Relaxed structures: amorphous SiO2/HfO2 with an oxide layer of 50% Li and 50% Y

Each slab has the added oxide between SiO2 below and HfO2 above. Learned potentials melted, quenched and relaxed it. DFT then relaxed only its middle, for up to 12 steps.

A slab (Hf24Li4O104Si24Y4), relaxed in r2SCAN:
160
Lattice="10.5 0 0 0 10.5 0 0 0 28" pbc="T T F"
O 7.371 4.934 5.146
O 4.651 5.591 5.118
O 6.246 7.569 5.332
O 1.428 1.684 5.393
O 9.384 2.866 5.387
O 2.756 3.813 5.354
Si 6.162 5.963 5.635
O 9.777 0.232 5.657
O 4.251 1.66 5.819
Si 3.29 5.213 5.936
O 2.093 6.323 5.948
Si 10.389 1.69 5.961
Si 2.782 2.344 6.042
O 6.855 2.518 5.997
Si 8.045 3.649 5.974
O 6.211 10.37 5.958
O 8.3 8.687 6.106
O 0.492 8.458 6.295
Si 6.706 8.83 6.278
Si 5.757 1.38 6.433
Si 9.676 9.382 6.541
Si 1.117 7.121 6.987
O 6.214 5.723 7.24
O 8.59 4.231 7.414
O 3.717 4.89 7.466
O 10.267 6.33 7.473
O 10.495 1.789 7.593
O 2.528 2.356 7.66
O 6.161 8.542 7.775
O 5.701 1.542 8.045
O 9.468 9.701 8.112
Si 9.78 4.975 8.239
O 0.676 4.146 8.278
Si 5.046 5.304 8.272
O 2.06 7.514 8.258
Si 1.121 2.605 8.434
O 5.513 4.046 9.129
Si 5.3 8.205 9.108
O 4.892 6.625 9.196
O 3.907 9.037 9.246
Si 6.048 2.507 9.321
Si 2.466 8.306 9.587
Si 10.052 9.405 9.601
O 7.572 2.527 9.749
O 9.263 5.298 9.72
O 1.226 9.409 9.722
O 0.954 2.27 10.007
O 9.357 7.996 10.072
O 6.227 8.479 10.441
O 5.016 1.987 10.492
O 9.686 0.07 10.627
Li 1.177 0.579 10.726
Si 9.229 6.526 10.798
O 2.577 7.313 10.799
Y 9.152 2.244 11.163
O 7.666 6.404 11.387
Li 8.132 9.876 11.478
Y 1.965 5.482 11.728
Si 6.612 7.596 11.744
O 10.416 6.331 11.817
Si 4.454 2.495 11.893
O 7.598 0.969 12.048
O 3.439 3.72 12.018
O 3.519 1.265 12.518
O 3.805 9.166 12.541
O 5.325 6.993 12.563
O 8.462 3.857 12.75
O 7.508 8.517 12.748
O 5.751 2.642 12.934
Li 6.556 4.34 12.946
Si 6.755 1.339 13.322
O 10.359 1.75 13.26
Si 3.995 7.718 13.282
O 2.746 6.715 13.409
Si 4.064 10.498 13.44
O 1.221 4.548 13.547
O 5.644 0.219 13.746
Y 2.044 2.661 13.865
Si 8.66 4.402 14.238
O 9.296 5.912 14.389
Hf 8.325 7.691 14.391
O 7.845 1.535 14.535
Si 9.496 1.739 14.635
O 3.128 0.084 14.731
O 4.344 8.139 14.806
O 9.892 8.625 14.818
O 7.157 4.499 14.913
Y 1.075 6.253 14.896
O 9.586 3.373 15.191
O 3.335 3.313 15.368
O 10.223 0.868 15.754
Li 5.377 7.039 15.795
O 7.061 7.993 15.816
O 1.695 8.093 16.03
Hf 3.33 9.236 16.279
Hf 0.011 9.404 16.593
O 1.381 4.786 16.651
O 5.115 5.46 16.78
O 5.048 0.059 16.945
Hf 6.849 4.251 16.969
O 8.608 5.419 16.976
Hf 3.457 4.079 17.129
O 8.429 10.164 17.13
O 1.779 10.356 17.073
Hf 10.15 4.082 17.416
Hf 6.619 9.285 17.354
O 5.372 2.99 17.54
O 4.634 8.086 17.454
O 8.194 2.85 17.591
O 9.829 7.909 17.718
O 3.032 2.441 18.223
O 0.07 2.379 18.332
Hf 8.736 1.13 18.492
Hf 4.875 1.294 18.517
Hf 1.615 1.069 18.634
Hf 5.116 6.507 18.602
Hf 8.669 6.651 18.589
O 6.939 7.844 18.682
O 3.57 5.285 18.936
O 6.8 5.256 18.891
O 6.77 0.331 18.959
O 10.119 5.188 19.038
O 10.356 10.45 18.994
O 3.377 0.041 19.115
O 1.598 1.226 20.687
O 5.092 1.224 20.681
O 8.601 1.227 20.679
O 1.598 6.474 20.684
O 5.096 6.475 20.683
O 8.599 6.478 20.681
O 1.596 3.952 20.877
O 5.093 3.954 20.872
O 8.595 3.956 20.874
O 1.598 9.201 20.875
O 5.094 9.203 20.879
O 8.598 9.207 20.875
Hf 3.345 5.073 21.168
Hf 6.845 5.072 21.167
Hf 10.345 5.072 21.167
Hf 3.346 10.322 21.172
Hf 6.846 10.321 21.166
Hf 10.349 10.323 21.168
Hf 1.595 2.488 22.269
Hf 5.094 2.487 22.262
Hf 8.595 2.486 22.262
Hf 1.596 7.737 22.267
Hf 5.096 7.736 22.267
Hf 8.597 7.739 22.263
O 3.347 1.199 22.641
O 6.847 1.197 22.632
O 10.346 1.198 22.639
O 3.345 6.447 22.639
O 6.847 6.448 22.635
O 10.346 6.449 22.635
O 3.346 3.64 22.695
O 6.843 3.637 22.688
O 10.343 3.639 22.692
O 3.344 8.889 22.699
O 6.846 8.889 22.692
O 10.346 8.89 22.693

A slab (Hf24Li4O104Si24Y4), relaxed in r2SCAN:
160
Lattice="10.5 0 0 0 10.5 0 0 0 28" pbc="T T F"
O 0.847 8.879 5.02
O 0.932 1.259 5.236
O 0.265 6.257 5.347
O 2.784 7.264 5.362
Si 1.23 7.497 5.79
O 1.045 3.868 5.941
Si 0.783 10.255 5.871
O 8.918 4.305 6.009
O 5.348 8.243 5.972
O 4.71 5.647 6.1
Si 4.135 7.156 6.219
Si 10.377 4.962 6.254
Si 1.398 2.364 6.365
O 9.794 10.191 6.467
O 8.168 1.87 6.591
O 2.973 2.084 6.666
O 4.761 0.127 6.756
O 6.418 3.913 6.787
O 2.071 10.156 6.889
Si 7.937 3.423 6.964
Si 5.804 9.42 7.04
O 7.31 9.97 6.972
Si 8.584 0.428 7.214
Si 3.33 0.616 7.296
Si 5.347 4.935 7.416
O 1.03 7.616 7.42
O 0.608 2.029 7.746
O 10.328 5.417 7.816
O 3.703 7.353 7.778
O 4.253 4.157 8.325
O 5.888 6.121 8.438
O 8.192 3.64 8.537
O 5.713 8.797 8.544
Si 0.256 6.779 8.585
O 9.165 0.664 8.736
Si 4.938 7.411 8.835
O 3.46 0.611 8.903
O 9.46 7.531 9.215
Si 0.875 2.367 9.343
O 2.185 3.259 9.54
Si 3.698 3.805 9.812
O 1.252 6.556 9.827
O 1.138 0.931 10.045
Si 8.485 3.241 10.024
O 2.09 9.011 9.958
Si 2.495 0.07 10.092
O 10.103 3.046 10.107
Si 8.786 0.487 10.357
O 7.709 1.78 10.384
O 4.623 7.443 10.413
O 8.239 9.437 10.523
O 4.708 2.906 10.647
O 3.45 5.154 10.683
Si 9.068 8.014 10.731
Si 1.492 7.8 10.838
O 7.755 4.232 11.023
O 3.218 0.203 11.504
Si 3.899 6.449 11.481
O 0.058 8.229 11.502
O 8.19 7.075 11.638
O 9.534 0.707 11.755
Y 6.303 2.597 12.023
O 2.533 7.283 11.983
Li 7.048 9.467 12.096
O 5.842 0.432 12.226
Si 4.293 0.387 12.666
Y 8.607 5.232 12.845
O 4.727 6.181 12.813
O 0.294 5.543 12.96
O 1.041 2.857 13.226
O 8.061 3.12 13.344
O 4.001 1.831 13.397
Li 6.226 7.03 13.498
Li 0.438 7.538 13.632
Y 9.611 1.684 13.696
Si 0.933 4.365 13.82
O 4.088 9.691 13.755
O 7.201 8.896 13.891
O 2.487 4.475 14.405
O 7.754 6.426 14.42
Hf 2.643 2.397 14.706
Y 3.472 6.473 14.705
Si 8.137 7.93 14.894
O 9.712 8.146 14.919
Hf 5.576 9.498 15.018
O 10.49 4.14 15.142
O 1.663 7.398 15.206
O 5.338 7.471 15.181
O 8.356 0.968 15.31
O 1.13 1.194 15.31
O 5.77 0.913 15.481
Si 7.105 1.34 16.231
O 3.625 2.669 16.412
O 7.491 8.412 16.372
Hf 0.437 7.589 16.701
O 4.115 5.995 16.826
O 9.466 6.09 16.92
O 4.719 9.241 16.918
O 9.502 2.438 17.036
O 6.886 2.78 17.038
Hf 0.377 0.91 17.137
Hf 10.473 4.263 17.114
O 10.145 9.512 17.132
Li 5.421 4.184 17.155
Hf 5.716 7.33 17.233
O 1.371 5.624 17.512
O 6.644 5.582 17.626
O 7.371 0.506 17.695
O 2.119 0.441 17.949
O 1.278 2.858 17.935
O 2.051 8.032 17.997
Hf 3.182 2.361 18.334
Hf 8.46 9.364 18.352
Hf 3.433 9.493 18.42
Hf 8.225 2.333 18.512
Hf 3.022 6.083 18.456
Hf 8.268 6.172 18.539
O 7.091 7.896 18.736
O 4.005 4.204 18.896
O 9.191 4.236 18.877
O 9.527 0.74 18.986
O 4.374 0.788 19.005
O 4.409 7.617 18.96
O 9.649 7.724 18.957
O 3.1 2.481 20.603
O 8.347 2.479 20.599
O 3.095 5.973 20.605
O 8.345 5.973 20.607
O 3.099 9.472 20.606
O 8.347 9.47 20.605
O 0.373 2.476 20.8
O 5.624 2.474 20.795
O 0.37 5.975 20.808
O 5.622 5.973 20.802
O 0.373 9.472 20.803
O 5.623 9.473 20.8
Hf 4.511 0.724 21.089
Hf 9.761 0.724 21.087
Hf 4.507 4.223 21.088
Hf 9.758 4.224 21.092
Hf 4.508 7.722 21.089
Hf 9.758 7.724 21.095
Hf 1.845 2.475 22.187
Hf 7.095 2.475 22.184
Hf 1.844 5.973 22.192
Hf 7.093 5.972 22.19
Hf 1.844 9.472 22.19
Hf 7.093 9.472 22.188
O 0.698 0.725 22.613
O 3.138 0.726 22.559
O 5.948 0.726 22.613
O 8.387 0.726 22.554
O 0.695 4.222 22.619
O 3.136 4.223 22.561
O 5.945 4.223 22.613
O 8.387 4.223 22.564
O 0.695 7.726 22.623
O 3.135 7.723 22.56
O 5.945 7.724 22.616
O 8.385 7.724 22.565
